Relaxed structures from a DFT study of interstitial H in amorphous In-Ga-Zn oxide (In:Ga:Zn = 1:1:4)

They can include metastable forms and reference structures, such as a clean host or a free molecule. Learned potentials proposed many of the starting structures, and made any amorphous part.

A periodic cell (Ga12HIn12O84Zn48, net moment 1 μB), relaxed in r2SCAN:
157
Lattice="12.4607 0 0 0 12.4607 0 0 0 12.4607" pbc="T T T"
Zn 3.831 3.155 0.01
Zn 5.902 12.087 0.029
Zn 2.334 0.487 0.134
Zn 11.421 8.241 0.096
O 2.553 9.982 0.102
Zn 9.461 10.456 0.079
Zn 1.286 5.614 0.306
O 7.898 11.641 0.296
Zn 7.63 5.869 0.42
Zn 6.915 2.773 0.507
In 2.455 8.01 0.453
O 11.512 1.464 0.587
O 3.199 4.891 0.706
O 4.169 0.099 0.751
O 0.605 7.42 1.143
In 0.155 3.036 1.243
Ga 4.476 6.092 1.193
O 5.483 9.908 1.394
Ga 11.866 12.368 1.427
O 8.489 1.958 1.459
O 5.264 2.928 1.468
O 10.136 9.22 1.525
Zn 3.735 10.815 1.457
O 10.547 3.961 1.564
O 1.219 11.985 1.568
Ga 10.526 5.844 1.709
Zn 8.426 8.323 1.713
O 6.125 5.742 1.772
O 8.803 6.395 1.949
Zn 8.103 0.172 2.066
Zn 4.703 1.203 2.278
O 0.986 4.642 2.312
O 3.502 7.315 2.254
Zn 2.797 3.891 2.432
Zn 5.09 8.507 2.724
O 3.05 2.01 2.881
O 6.232 0.235 3.079
In 9.336 3.002 3.079
Zn 0.527 7.661 3.096
O 7.137 8.627 3.149
O 11.337 11.983 3.112
Zn 5.776 3.896 3.22
Zn 7.345 6.213 3.229
O 3.132 10.451 3.219
Ga 1.362 10.997 3.189
O 0.23 9.575 3.322
Zn 6.742 10.637 3.255
O 11.3 6.439 3.375
O 8.643 11.239 3.415
O 0.172 2.366 3.477
In 10.584 10.056 3.451
O 7.677 4.188 3.558
O 4.006 4.753 3.649
Ga 1.803 1.685 4.139
In 12.394 4.663 4.165
Ga 3.456 6.464 4.161
Zn 11.538 0.942 4.38
O 1.624 6.714 4.383
O 4.955 7.495 4.375
O 9.579 1.458 4.545
O 1.45 12.351 4.546
O 10.415 4.037 4.685
Zn 5.894 1.147 4.83
Zn 3.966 11.004 4.836
O 8.12 6.703 4.942
Zn 10.123 7.057 4.965
O 5.861 10.279 5.017
O 5.625 3.023 5.137
Zn 8.664 12.268 5.094
Zn 8.567 4.816 5.231
O 10.558 8.935 5.248
In 6.591 8.282 5.33
Zn 3.817 3.757 5.543
O 2.247 2.622 5.65
O 4.423 0.228 5.814
O 3.458 5.702 6.095
O 0.455 4.826 6.222
O 2.706 10.467 6.239
O 7.181 0.51 6.289
O 11.941 1.312 6.253
In 10.147 2.55 6.382
Zn 1.598 6.404 6.35
Ga 1.455 11.829 6.365
Zn 5.912 11.51 6.554
O 8.47 3.699 6.741
O 12.384 10.968 6.721
O 9.402 11.416 6.711
Zn 12.192 9.091 6.772
Zn 9.407 9.512 6.828
O 10.063 6.332 6.853
In 6.485 3.38 7.12
O 6.396 5.517 7.121
O 7.752 8.475 7.079
In 0.86 2.724 7.241
O 4.976 8.024 7.196
Ga 4.736 6.21 7.324
Zn 3.821 1.181 7.428
Zn 8.098 6.411 7.404
O 1.308 7.982 7.484
Zn 11.08 12.192 7.538
O 4.374 3.13 7.607
Zn 11.528 5.263 7.567
O 1.889 0.619 7.707
In 3.324 9.198 7.652
Zn 8.296 0.145 7.918
O 11.399 3.404 7.969
O 9.807 1.319 8.136
O 5.295 10.499 8.093
O 10.772 8.931 8.169
Zn 6.396 8.805 8.465
Zn 10.251 7.19 8.736
O 3.909 5.79 8.936
O 1.831 3.475 8.992
O 4.947 0.783 9.087
Ga 3.574 3.976 9.079
O 6.989 3.161 9.184
O 11.905 6.292 9.32
Zn 0.903 0.172 9.361
O 8.568 6.405 9.424
Ga 10.594 2.425 9.458
H 7.749 9.284 9.516
Ga 5.748 11.632 9.466
O 11.595 11.705 9.457
O 7.551 11.892 9.516
In 1.007 7.698 9.662
O 2.897 8.945 9.651
Zn 11 9.94 9.835
O 12.287 1.738 10.044
Ga 5.741 2.162 10.077
Zn 8.194 4.469 10.06
O 5.815 8.026 10.096
Zn 4.001 7.109 10.349
O 10.066 3.937 10.428
O 4.37 3.286 10.615
Zn 8.282 7.954 10.583
Zn 1.116 3.015 10.752
Zn 3.228 10.526 10.761
O 1.867 11.935 10.908
O 9.658 1.466 10.985
Zn 11.301 5.331 10.96
O 12.445 9.01 10.992
O 9.637 9.265 11.029
Zn 8.164 0.355 11.105
O 5.178 10.835 11.057
Zn 11.262 0.379 11.154
O 2.075 6.755 11.187
O 6.464 1.355 11.588
O 0.206 4.292 11.913
Zn 0.712 10.6 11.877
O 7.866 4.197 12.034
In 5.86 8.954 11.992
Zn 9.639 2.972 12.333
O 4.458 7.391 12.276
O 10.721 6.458 12.442
O 7.566 7.829 12.42
O 11.356 11.294 12.443
O 2.002 2.355 12.458

A periodic cell (Ga12HIn12O84Zn48, net moment 1 μB), relaxed in HSE06:
157
Lattice="12.4607 0 0 0 12.4607 0 0 0 12.4607" pbc="T T T"
Zn 3.809 3.133 0.003
O 10.777 6.463 0.045
Zn 5.862 12.089 0.011
Zn 2.312 0.46 0.121
O 2.511 9.954 0.095
Zn 9.446 10.485 0.105
Zn 11.56 8.202 0.291
O 7.862 11.649 0.3
Zn 1.267 5.613 0.37
Zn 7.699 5.864 0.436
Zn 6.909 2.781 0.506
In 2.522 8.005 0.497
O 11.489 1.486 0.574
O 3.208 4.892 0.683
O 4.137 0.07 0.762
Ga 4.525 6.071 1.086
In 0.163 3.025 1.238
O 0.693 7.424 1.229
O 5.462 9.852 1.357
Ga 11.818 12.381 1.403
O 8.484 1.961 1.458
O 5.252 2.911 1.464
O 10.158 9.232 1.469
Zn 3.731 10.768 1.454
O 1.158 11.964 1.522
O 10.563 3.943 1.614
O 6.155 5.757 1.702
Zn 8.473 8.285 1.742
Ga 10.545 5.813 1.758
O 8.829 6.367 2.007
Zn 8.072 0.178 2.064
O 3.629 7.305 2.192
Zn 4.672 1.184 2.271
O 0.986 4.621 2.334
Zn 2.806 3.9 2.428
Zn 5.248 8.406 2.669
O 3.03 2.009 2.882
O 6.218 0.239 3.088
In 9.307 2.985 3.086
O 11.319 11.99 3.089
Zn 5.75 3.832 3.243
Zn 7.311 6.145 3.242
Zn 0.569 7.678 3.179
O 7.215 8.706 3.155
O 3.07 10.479 3.201
Ga 1.31 11.015 3.165
O 0.183 9.591 3.304
Zn 6.739 10.677 3.29
O 11.354 6.409 3.406
In 10.561 10.072 3.443
O 8.652 11.254 3.422
O 0.156 2.361 3.477
O 7.645 4.154 3.561
O 4.011 4.724 3.653
Ga 1.791 1.682 4.139
In 12.335 4.561 4.152
Ga 3.566 6.452 4.17
O 5.189 7.292 4.292
Zn 11.52 0.936 4.378
O 1.81 6.917 4.418
O 1.399 12.36 4.536
O 9.566 1.454 4.553
O 10.376 4.009 4.687
Zn 3.921 10.964 4.825
Zn 5.888 1.13 4.86
O 8.155 6.689 4.923
Zn 10.146 7.045 4.964
O 5.814 10.228 5.005
Zn 8.661 12.265 5.114
O 5.618 3.004 5.168
Zn 8.552 4.802 5.233
O 10.552 8.938 5.235
In 6.683 8.288 5.274
O 2.214 2.622 5.647
Zn 3.803 3.731 5.551
O 4.388 0.212 5.788
O 3.479 5.668 6.097
O 0.452 4.847 6.159
O 2.673 10.47 6.243
O 7.162 0.451 6.305
O 11.917 1.308 6.258
Zn 1.618 6.406 6.301
In 10.119 2.538 6.387
Ga 1.436 11.836 6.354
Zn 5.854 11.486 6.527
O 8.444 3.679 6.733
Zn 12.163 9.09 6.741
O 12.384 10.963 6.74
O 9.401 11.407 6.729
O 10.071 6.318 6.847
Zn 9.406 9.504 6.814
In 6.47 3.405 7.135
O 6.395 5.531 7.141
O 7.737 8.485 7.077
In 0.851 2.702 7.241
O 4.84 8.017 7.158
Ga 4.731 6.205 7.322
Zn 3.83 1.147 7.431
Zn 8.097 6.427 7.408
Zn 11.551 5.249 7.539
O 1.258 7.964 7.506
Zn 11.073 12.206 7.518
O 4.373 3.106 7.618
In 3.181 9.144 7.631
O 1.88 0.622 7.697
Zn 8.284 0.117 7.935
O 11.399 3.393 7.942
O 9.772 1.331 8.138
O 5.211 10.537 8.082
O 10.757 8.918 8.178
Zn 6.252 8.87 8.294
Zn 10.276 7.155 8.7
O 1.818 3.485 8.979
O 3.954 5.761 8.957
O 5.01 0.77 9.062
Ga 3.565 3.951 9.068
O 6.976 3.165 9.185
O 11.904 6.261 9.331
Zn 0.902 0.168 9.356
Ga 10.594 2.422 9.444
O 8.626 6.355 9.407
O 11.583 11.729 9.44
Ga 5.747 11.599 9.471
O 7.581 11.753 9.545
In 0.913 7.716 9.695
O 2.894 8.869 9.66
Zn 11.008 9.964 9.788
O 12.284 1.743 10.029
Ga 5.731 2.163 10.065
Zn 8.216 4.426 10.069
O 6.347 8.338 10.069
H 8.581 10.307 10.225
O 10.089 3.913 10.442
Zn 3.775 7.029 10.357
O 4.345 3.257 10.605
Zn 8.159 7.816 10.556
Zn 1.098 3.025 10.748
O 9.187 9.689 10.689
Zn 3.203 10.49 10.759
O 1.833 11.894 10.899
O 9.637 1.45 10.962
Zn 11.296 5.324 10.991
O 12.284 9.007 11.022
Zn 8.127 0.372 11.113
Zn 11.249 0.39 11.127
O 5.133 10.842 11.053
O 1.968 6.796 11.248
O 6.444 1.357 11.576
O 0.213 4.292 11.938
Zn 0.675 10.588 11.9
O 7.894 4.187 12.042
In 5.908 8.964 11.975
O 4.505 7.366 12.129
Zn 9.652 2.928 12.345
O 11.299 11.312 12.417
O 1.985 2.335 12.454
O 7.639 7.838 12.452

A periodic cell (Ga12HIn12O84Zn48, charge -1), relaxed in r2SCAN:
157
Lattice="12.4607 0 0 0 12.4607 0 0 0 12.4607" pbc="T T T"
O 2.008 2.359 0.029
Zn 3.836 3.154 0.003
O 11.383 11.309 0.012
Zn 5.924 12.014 0.046
O 2.568 9.975 0.083
Zn 9.489 10.488 0.133
Zn 2.353 0.494 0.198
Zn 1.258 5.629 0.325
O 7.931 11.664 0.319
Zn 7.597 5.882 0.384
In 2.48 7.997 0.404
Zn 6.912 2.767 0.513
O 11.518 1.46 0.622
O 3.167 4.869 0.71
O 4.193 0.071 0.774
O 0.636 7.404 1.112
In 0.142 3.044 1.248
O 5.461 9.819 1.242
Ga 4.451 6.042 1.259
Zn 3.76 10.765 1.442
O 8.486 1.973 1.478
O 5.259 2.918 1.47
Ga 11.896 12.366 1.459
O 10.538 3.976 1.567
Zn 8.365 8.349 1.645
O 10.095 9.229 1.586
O 1.244 11.987 1.611
Ga 10.508 5.868 1.713
O 6.127 5.704 1.78
O 8.777 6.422 1.907
Zn 8.123 0.184 2.086
Zn 4.716 1.186 2.279
O 0.976 4.634 2.322
O 3.492 7.323 2.261
Zn 2.776 3.849 2.425
Zn 5.155 8.482 2.65
O 3.061 1.982 2.897
O 6.246 0.219 3.092
In 9.347 3.015 3.091
Zn 0.548 7.654 3.055
O 7.146 8.7 3.131
O 11.351 11.974 3.137
Zn 5.79 3.903 3.208
Zn 7.349 6.209 3.221
O 3.163 10.444 3.216
Ga 1.39 10.975 3.209
O 0.248 9.561 3.337
Zn 6.795 10.66 3.337
O 11.293 6.454 3.37
O 0.183 2.351 3.484
In 10.594 10.046 3.475
O 8.674 11.279 3.453
O 7.693 4.193 3.573
O 4 4.747 3.599
Ga 1.807 1.657 4.149
Ga 3.471 6.464 4.136
In 12.404 4.689 4.172
O 5.048 7.405 4.285
Zn 11.549 0.936 4.394
O 1.625 6.683 4.355
O 9.599 1.478 4.558
O 1.46 12.328 4.568
O 10.43 4.055 4.693
Zn 5.895 1.157 4.827
Zn 3.981 10.988 4.842
O 8.133 6.72 4.913
Zn 10.122 7.076 4.973
O 5.871 10.271 5.048
O 5.632 3.033 5.115
Zn 8.691 12.298 5.124
Zn 8.579 4.845 5.248
O 10.56 8.946 5.281
In 6.572 8.266 5.355
Zn 3.819 3.747 5.516
O 2.259 2.602 5.654
O 4.439 0.22 5.804
O 3.476 5.689 6.047
O 0.472 4.808 6.224
O 2.723 10.432 6.225
O 7.192 0.553 6.294
O 11.94 1.315 6.266
Zn 1.616 6.398 6.327
In 10.166 2.575 6.393
Ga 1.47 11.777 6.383
Zn 5.949 11.53 6.551
O 8.473 3.701 6.737
O 12.369 10.96 6.717
O 9.393 11.423 6.74
Zn 12.188 9.076 6.778
O 10.066 6.327 6.856
Zn 9.39 9.514 6.863
In 6.492 3.374 7.114
O 6.399 5.513 7.124
O 4.97 8.014 7.098
O 7.753 8.456 7.084
In 0.861 2.707 7.236
Ga 4.731 6.21 7.301
Zn 3.819 1.144 7.422
Zn 8.09 6.433 7.435
O 1.26 7.938 7.431
O 4.39 3.08 7.569
Zn 11.56 5.284 7.574
Zn 11.083 12.188 7.556
O 1.892 0.582 7.714
In 3.433 9.255 7.7
Zn 8.303 0.185 7.931
O 11.414 3.421 7.981
O 9.822 1.34 8.144
O 5.335 10.514 8.074
O 10.761 8.945 8.206
Zn 6.423 8.795 8.531
Zn 10.247 7.189 8.742
O 3.873 5.695 8.862
O 1.843 3.391 8.995
Ga 3.582 3.892 9.039
O 4.945 0.785 9.085
O 6.992 3.165 9.187
O 11.913 6.312 9.319
Zn 0.907 0.162 9.38
O 8.563 6.424 9.445
Ga 10.604 2.438 9.471
O 2.549 9.321 9.509
Ga 5.768 11.639 9.46
O 11.583 11.716 9.474
O 7.552 11.979 9.529
In 1.004 7.781 9.598
H 7.604 9.286 9.707
O 5.304 8.12 9.943
Zn 11.037 9.942 9.878
O 12.282 1.739 10.061
Ga 5.761 2.144 10.086
Zn 8.198 4.493 10.056
O 10.07 3.955 10.429
Zn 3.939 6.85 10.396
O 4.38 3.274 10.608
Zn 8.377 8.079 10.567
Zn 1.132 2.987 10.771
Zn 3.219 10.614 10.751
Zn 11.33 5.338 10.944
O 9.671 1.49 11.011
O 0.037 9.02 11.001
O 5.166 10.869 11.033
O 1.838 12.012 10.976
Zn 8.17 0.387 11.137
O 2.071 6.78 11.107
Zn 11.272 0.391 11.186
O 9.836 9.187 11.206
O 6.453 1.346 11.613
In 5.77 8.864 11.824
O 0.223 4.288 11.907
Zn 0.733 10.6 11.878
O 7.854 4.192 12.029
Zn 9.627 3.013 12.334
O 4.459 7.252 12.296
O 7.511 7.812 12.34
O 10.75 6.432 12.446
Zn 11.315 8.262 12.441

A periodic cell (Ga12HIn12O84Zn48, charge -1), relaxed in HSE06:
157
Lattice="12.4607 0 0 0 12.4607 0 0 0 12.4607" pbc="T T T"
O 2.006 2.354 0.034
O 10.778 6.429 0.007
O 11.387 11.32 0.01
Zn 5.916 12.006 0.028
O 2.564 9.955 0.077
Zn 9.495 10.501 0.133
Zn 2.352 0.487 0.197
Zn 1.257 5.628 0.335
O 7.93 11.677 0.317
Zn 7.592 5.884 0.398
In 2.507 7.985 0.399
Zn 6.907 2.767 0.509
O 11.532 1.463 0.635
O 3.161 4.866 0.724
O 4.192 0.055 0.775
O 0.683 7.394 1.118
In 0.14 3.048 1.247
O 5.447 9.79 1.21
Ga 4.452 6.03 1.262
Zn 3.76 10.744 1.437
O 8.482 1.985 1.485
O 5.254 2.917 1.467
Ga 11.902 12.367 1.459
O 10.537 3.976 1.585
Zn 8.363 8.347 1.646
O 10.083 9.243 1.588
O 1.241 11.98 1.609
Ga 10.512 5.865 1.726
O 6.127 5.706 1.779
O 8.784 6.425 1.912
Zn 8.104 0.192 2.084
Zn 4.706 1.182 2.268
O 0.963 4.612 2.345
O 3.526 7.328 2.254
Zn 2.772 3.849 2.439
Zn 5.195 8.457 2.635
O 3.064 1.984 2.92
O 6.242 0.228 3.102
In 9.335 3.017 3.094
Zn 0.568 7.656 3.055
O 7.154 8.717 3.137
O 11.353 11.974 3.132
Zn 5.782 3.895 3.213
Zn 7.354 6.2 3.226
O 3.153 10.459 3.212
Ga 1.383 10.978 3.207
O 0.241 9.568 3.325
O 11.305 6.438 3.377
Zn 6.815 10.674 3.378
O 0.187 2.347 3.494
In 10.6 10.053 3.464
O 8.684 11.292 3.456
O 7.688 4.19 3.57
O 4.001 4.749 3.6
Ga 3.498 6.47 4.135
Ga 1.805 1.654 4.16
In 12.371 4.654 4.167
O 5.099 7.363 4.274
Zn 11.543 0.942 4.391
O 1.678 6.746 4.357
O 9.601 1.49 4.558
O 1.459 12.326 4.573
O 10.414 4.044 4.692
Zn 3.966 10.979 4.844
Zn 5.897 1.156 4.853
O 8.137 6.716 4.921
Zn 10.121 7.084 4.977
O 5.854 10.251 5.048
O 5.633 3.035 5.13
Zn 8.706 12.305 5.13
Zn 8.569 4.835 5.247
O 10.546 8.957 5.257
In 6.575 8.262 5.352
Zn 3.815 3.746 5.517
O 2.249 2.602 5.663
O 4.435 0.211 5.81
O 3.486 5.687 6.048
O 0.464 4.818 6.191
O 2.724 10.431 6.244
O 7.192 0.515 6.288
O 11.931 1.324 6.269
Zn 1.622 6.405 6.3
In 10.16 2.576 6.396
Ga 1.473 11.775 6.385
Zn 5.935 11.513 6.545
O 8.455 3.677 6.722
O 12.379 10.961 6.722
O 9.405 11.43 6.745
Zn 12.196 9.083 6.798
Zn 9.395 9.52 6.85
O 10.068 6.323 6.858
In 6.48 3.408 7.122
O 6.4 5.53 7.131
O 4.952 8.017 7.091
O 7.742 8.469 7.072
In 0.854 2.704 7.232
Ga 4.728 6.216 7.301
Zn 3.816 1.14 7.426
Zn 8.092 6.457 7.438
O 1.236 7.916 7.446
O 4.394 3.076 7.574
Zn 11.574 5.284 7.569
Zn 11.088 12.192 7.554
O 1.886 0.579 7.713
In 3.448 9.267 7.709
Zn 8.31 0.189 7.926
O 11.418 3.421 7.969
O 9.819 1.358 8.145
O 5.332 10.517 8.083
O 10.751 8.95 8.2
Zn 6.419 8.805 8.533
Zn 10.265 7.184 8.73
O 3.879 5.684 8.857
O 1.84 3.386 8.984
Ga 3.574 3.888 9.03
O 4.944 0.783 9.087
O 6.972 3.182 9.185
O 11.918 6.311 9.324
Zn 0.907 0.159 9.385
O 8.57 6.44 9.442
Ga 10.607 2.442 9.469
O 2.548 9.317 9.495
Ga 5.772 11.643 9.462
O 11.581 11.724 9.473
O 7.547 11.994 9.524
In 1.011 7.776 9.6
H 7.59 9.317 9.729
O 5.303 8.112 9.942
Zn 11.036 9.945 9.869
O 12.28 1.744 10.057
Ga 5.75 2.149 10.076
Zn 8.197 4.499 10.06
O 10.069 3.956 10.421
Zn 3.946 6.832 10.392
O 4.367 3.271 10.599
Zn 8.371 8.085 10.571
Zn 1.129 2.986 10.771
Zn 3.215 10.602 10.752
O 9.674 1.494 11.014
Zn 11.332 5.333 10.95
O 0.031 9.016 10.985
O 5.166 10.859 11.021
O 1.836 12.002 10.977
Zn 8.161 0.403 11.134
O 2.078 6.792 11.102
Zn 11.274 0.401 11.186
O 9.831 9.198 11.204
O 6.441 1.353 11.602
In 5.762 8.845 11.813
O 0.228 4.286 11.916
Zn 0.732 10.589 11.876
O 7.855 4.198 12.031
Zn 9.616 3.015 12.336
O 4.466 7.225 12.289
O 7.504 7.814 12.338
Zn 11.291 8.266 12.414
Zn 3.827 3.159 12.457

A periodic cell (Ga12HIn12O84Zn48, charge +1), relaxed in r2SCAN:
157
Lattice="12.4607 0 0 0 12.4607 0 0 0 12.4607" pbc="T T T"
O 1.975 2.368 0.014
Zn 3.8 3.169 0.038
O 7.524 7.759 0.03
Zn 11.337 8.267 0.041
O 11.338 11.302 0.022
Zn 2.31 0.498 0.116
O 2.523 9.99 0.13
Zn 5.855 12.08 0.068
Zn 9.465 10.461 0.168
O 7.861 11.594 0.308
Zn 1.212 5.62 0.396
Zn 6.898 2.731 0.53
Zn 7.636 5.794 0.456
In 2.384 8.029 0.46
O 11.476 1.478 0.594
O 3.211 4.954 0.674
O 4.127 0.125 0.766
Ga 4.516 6.171 1.054
O 0.536 7.44 1.165
In 0.149 3.028 1.258
O 5.478 9.981 1.403
O 8.484 1.929 1.468
O 5.242 2.926 1.474
Zn 3.697 10.84 1.464
Ga 11.843 12.391 1.454
O 10.546 3.959 1.59
O 10.09 9.216 1.609
O 1.197 11.998 1.581
Ga 10.524 5.843 1.71
O 6.095 5.733 1.753
Zn 8.404 8.291 1.774
O 8.798 6.365 1.971
Zn 8.09 0.154 2.088
O 3.559 7.376 2.128
Zn 4.658 1.214 2.299
O 0.984 4.651 2.316
Zn 2.816 3.962 2.43
Zn 5.023 8.582 2.746
O 3.031 2.07 2.899
O 6.199 0.246 3.089
In 9.32 2.991 3.087
Zn 0.482 7.686 3.118
O 7.068 8.643 3.145
O 11.292 12.006 3.127
Zn 5.736 3.879 3.223
Zn 7.325 6.142 3.21
O 3.123 10.447 3.229
Ga 1.352 11.006 3.205
Zn 6.702 10.668 3.277
O 11.289 6.429 3.389
O 0.208 9.6 3.368
O 0.143 2.382 3.489
In 10.563 10.076 3.496
O 8.605 11.246 3.458
O 7.641 4.152 3.559
O 4.006 4.792 3.682
Ga 1.784 1.706 4.145
In 12.35 4.636 4.162
Ga 3.456 6.483 4.207
Zn 11.511 0.949 4.402
O 1.637 6.761 4.373
O 4.829 7.649 4.448
O 1.428 12.371 4.548
O 9.543 1.457 4.569
O 10.375 4.033 4.699
Zn 5.858 1.153 4.832
O 8.091 6.682 4.904
Zn 3.952 10.973 4.862
Zn 10.096 7.035 4.962
O 5.593 3.025 5.145
O 5.868 10.291 5.067
Zn 8.613 12.286 5.133
Zn 8.526 4.797 5.238
In 6.625 8.278 5.261
O 10.537 8.916 5.275
Zn 3.788 3.757 5.554
O 2.211 2.636 5.666
O 4.382 0.232 5.803
O 3.421 5.708 6.127
O 0.408 4.841 6.213
O 2.657 10.465 6.24
O 11.908 1.308 6.272
Zn 1.549 6.412 6.33
O 7.14 0.562 6.35
In 10.106 2.542 6.401
Ga 1.411 11.838 6.362
Zn 5.871 11.557 6.574
O 12.34 10.972 6.718
O 9.34 11.403 6.74
O 8.446 3.713 6.77
Zn 12.126 9.097 6.758
Zn 9.378 9.503 6.836
O 10.009 6.328 6.86
In 6.467 3.338 7.127
O 6.366 5.494 7.125
O 7.732 8.447 7.056
In 0.826 2.719 7.254
Zn 3.783 1.175 7.42
Ga 4.706 6.167 7.354
Zn 8.055 6.385 7.434
O 4.883 7.982 7.379
O 1.249 7.986 7.493
Zn 11.036 12.183 7.549
O 4.35 3.114 7.608
Zn 11.474 5.246 7.557
O 1.858 0.615 7.712
In 3.213 9.173 7.65
Zn 8.252 0.12 7.972
O 11.367 3.392 7.982
O 5.188 10.544 8.095
O 9.761 1.302 8.152
O 10.729 8.935 8.206
Zn 6.321 8.922 8.286
Zn 10.203 7.182 8.719
O 1.799 3.471 9.006
O 3.946 5.718 8.993
O 4.934 0.801 9.089
Ga 3.554 3.907 9.098
O 6.973 3.135 9.195
O 11.851 6.274 9.32
Zn 0.875 0.165 9.366
Ga 10.57 2.396 9.469
O 8.544 6.367 9.468
Ga 5.66 11.641 9.496
O 11.561 11.702 9.464
O 7.503 11.752 9.551
In 0.909 7.702 9.655
O 2.928 8.842 9.678
Zn 11.004 9.937 9.876
H 7.488 9.931 10.029
O 12.265 1.726 10.061
Ga 5.731 2.156 10.108
Zn 8.19 4.415 10.077
O 7.044 9.051 10.089
Zn 3.686 6.955 10.38
O 10.056 3.892 10.461
O 4.347 3.255 10.645
Zn 1.075 3.023 10.768
Zn 8.56 7.768 10.818
Zn 3.158 10.471 10.767
O 1.847 11.924 10.907
O 9.622 1.415 10.985
Zn 11.275 5.305 10.967
O 0.034 9.044 10.992
Zn 8.135 0.305 11.12
O 5.09 10.82 11.077
Zn 11.241 0.36 11.166
O 1.933 6.747 11.244
O 9.786 9.192 11.193
O 6.45 1.312 11.597
O 0.18 4.296 11.939
Zn 0.689 10.628 11.934
O 7.853 4.143 12.047
O 4.548 7.449 12.042
In 5.955 9.04 12.035
Zn 9.643 2.913 12.354
O 10.66 6.457 12.426

A periodic cell (Ga12HIn12O84Zn48, charge +1), relaxed in HSE06:
157
Lattice="12.4607 0 0 0 12.4607 0 0 0 12.4607" pbc="T T T"
O 1.972 2.363 0.024
Zn 3.791 3.177 0.034
O 7.515 7.767 0.016
Zn 11.331 8.266 0.038
O 11.341 11.316 0.019
Zn 2.311 0.491 0.127
O 2.52 9.977 0.129
Zn 5.849 12.071 0.055
Zn 9.473 10.469 0.164
O 7.868 11.609 0.309
Zn 1.202 5.626 0.408
Zn 6.894 2.733 0.528
Zn 7.63 5.803 0.453
In 2.4 8.025 0.456
O 11.484 1.485 0.608
O 3.204 4.954 0.685
O 4.126 0.105 0.774
Ga 4.515 6.164 1.042
O 0.57 7.439 1.172
In 0.148 3.032 1.256
O 5.474 9.953 1.372
O 8.481 1.943 1.478
O 5.238 2.926 1.474
Zn 3.703 10.813 1.468
Ga 11.844 12.395 1.453
O 10.546 3.957 1.616
O 10.092 9.226 1.607
O 1.189 11.994 1.58
O 6.096 5.75 1.74
Ga 10.532 5.837 1.723
Zn 8.412 8.288 1.754
O 8.806 6.367 1.96
Zn 8.082 0.162 2.084
O 3.587 7.39 2.102
Zn 4.647 1.211 2.289
O 0.968 4.636 2.336
Zn 2.807 3.968 2.445
Zn 5.09 8.537 2.717
O 3.033 2.076 2.924
O 6.197 0.254 3.096
In 9.309 2.99 3.093
Zn 0.507 7.689 3.121
O 7.104 8.682 3.139
O 11.299 12.003 3.123
Zn 5.723 3.862 3.236
Zn 7.343 6.111 3.199
O 3.104 10.474 3.232
Ga 1.338 11.014 3.205
Zn 6.716 10.692 3.303
O 11.304 6.413 3.397
O 0.201 9.607 3.363
O 0.143 2.38 3.498
In 10.569 10.08 3.484
O 8.621 11.259 3.46
O 7.632 4.141 3.56
O 4.004 4.791 3.687
Ga 1.781 1.707 4.156
In 12.313 4.595 4.155
Ga 3.494 6.484 4.226
Zn 11.509 0.949 4.402
O 1.707 6.851 4.383
O 4.919 7.584 4.418
O 9.55 1.464 4.57
O 1.416 12.376 4.556
O 10.356 4.021 4.702
Zn 5.863 1.147 4.86
O 8.107 6.677 4.889
Zn 3.94 10.958 4.866
Zn 10.106 7.04 4.964
O 5.853 10.267 5.059
Zn 8.63 12.287 5.137
O 5.591 3.022 5.165
Zn 8.516 4.791 5.244
In 6.674 8.283 5.223
O 10.53 8.925 5.259
Zn 3.781 3.752 5.561
O 2.193 2.641 5.676
O 4.377 0.222 5.808
O 3.433 5.706 6.13
O 0.398 4.863 6.174
O 7.142 0.514 6.34
O 11.896 1.311 6.279
Zn 1.555 6.418 6.301
O 2.659 10.466 6.264
In 10.097 2.538 6.404
Ga 1.417 11.838 6.365
Zn 5.855 11.533 6.563
O 12.356 10.973 6.736
O 9.356 11.405 6.747
O 8.426 3.686 6.756
Zn 12.127 9.105 6.769
Zn 9.385 9.505 6.831
O 10.006 6.322 6.862
O 7.718 8.459 7.035
In 6.453 3.375 7.139
O 6.367 5.514 7.133
In 0.819 2.703 7.258
Zn 3.785 1.165 7.429
Ga 4.702 6.17 7.363
Zn 8.053 6.412 7.446
O 4.837 7.98 7.416
Zn 11.486 5.243 7.545
O 1.242 7.976 7.508
O 4.352 3.109 7.615
Zn 11.041 12.188 7.55
O 1.852 0.614 7.714
In 3.177 9.159 7.658
Zn 8.258 0.118 7.966
O 11.372 3.389 7.965
O 5.185 10.55 8.101
O 9.753 1.318 8.154
O 10.725 8.935 8.204
Zn 6.301 8.927 8.263
Zn 10.222 7.171 8.71
O 1.796 3.458 8.999
O 3.947 5.702 8.994
O 4.938 0.798 9.093
Ga 3.546 3.9 9.093
O 6.95 3.155 9.196
O 11.862 6.273 9.321
Zn 0.873 0.161 9.375
Ga 10.57 2.4 9.466
O 8.549 6.386 9.466
Ga 5.665 11.641 9.493
O 11.557 11.707 9.467
O 7.502 11.758 9.551
In 0.903 7.702 9.667
O 2.901 8.848 9.676
Zn 11.004 9.938 9.873
H 7.457 9.944 10.015
O 12.26 1.73 10.056
Ga 5.722 2.159 10.103
Zn 8.187 4.42 10.082
O 7.024 9.064 10.076
O 10.055 3.895 10.448
Zn 3.673 6.95 10.369
O 4.334 3.247 10.639
Zn 1.073 3.017 10.772
Zn 8.534 7.801 10.8
Zn 3.158 10.47 10.775
O 1.844 11.92 10.913
O 9.621 1.423 10.987
Zn 11.279 5.298 10.972
O 0.028 9.042 10.989
Zn 8.125 0.319 11.12
O 5.092 10.815 11.068
Zn 11.238 0.372 11.166
O 1.931 6.758 11.247
O 9.783 9.197 11.19
O 6.439 1.317 11.591
O 0.186 4.293 11.947
Zn 0.688 10.624 11.936
O 7.856 4.146 12.05
O 4.559 7.428 12.02
In 5.938 9.025 12.017
Zn 9.633 2.913 12.358
O 10.699 6.447 12.449
